Relaxed point defects in Hf5N6 (C2/m)

Each is one defect in a periodic cell, named by the atoms that it adds and removes. Nearby atoms may have rearranged, and its site needn't be the most stable one. Unless it was free, the lattice is the bulk crystal's, which may come from another functional.

One interstitial He atom (HeHf25N30), relaxed in r2SCAN with the lattice free:
56
Lattice="-7.35 0 5.1748 0 -9.5364 0 13.7994 23.841 0.0255" pbc="T T T"
Hf 2.745 -3.203 0.015
He 2.745 -0.027 0.016
Hf 5.508 1.576 0.021
Hf 2.745 3.15 0.016
Hf 8.265 6.338 0.024
Hf 5.508 7.906 0.021
Hf 11.024 11.107 0.034
Hf 8.265 12.681 0.024
Hf 13.781 15.881 0.036
Hf 11.024 17.449 0.034
Hf 13.781 22.211 0.036
N 0.815 -0.027 1.347
N 3.585 4.742 1.342
N 6.339 9.51 1.343
N -1.804 -7.899 1.356
N 0.958 -3.131 1.362
N -1.804 -1.691 1.355
N 3.723 1.649 1.376
N 0.958 3.077 1.362
N 6.475 6.403 1.369
N 3.723 7.833 1.376
N 9.235 11.17 1.374
N 6.474 12.616 1.369
N 9.107 14.278 1.354
N 9.235 17.386 1.374
N 11.868 19.046 1.356
Hf -0.931 -3.273 2.604
Hf -0.931 -0.027 2.603
Hf 1.828 1.501 2.615
Hf -0.931 3.22 2.604
Hf 1.831 4.741 2.613
Hf 4.588 6.266 2.617
Hf 1.828 7.982 2.616
Hf 4.595 9.509 2.623
Hf 7.351 11.034 2.615
Hf 4.588 12.753 2.617
Hf 7.344 14.278 2.611
Hf 10.111 15.805 2.617
Hf 7.352 17.522 2.615
Hf 10.108 19.046 2.619
Hf 10.111 22.287 2.617
N -2.818 -3.131 3.845
N -2.818 3.078 3.845
N -5.446 -4.795 3.866
N -2.675 -0.027 3.861
N -0.056 1.637 3.851
N 0.071 4.741 3.875
N 2.703 6.402 3.858
N -0.056 7.846 3.851
N 2.832 9.51 3.878
N 5.464 11.171 3.863
N 2.703 12.617 3.858
N 5.599 14.278 3.89
N 8.216 15.954 3.857
N 5.464 17.384 3.863
N 8.216 22.138 3.857
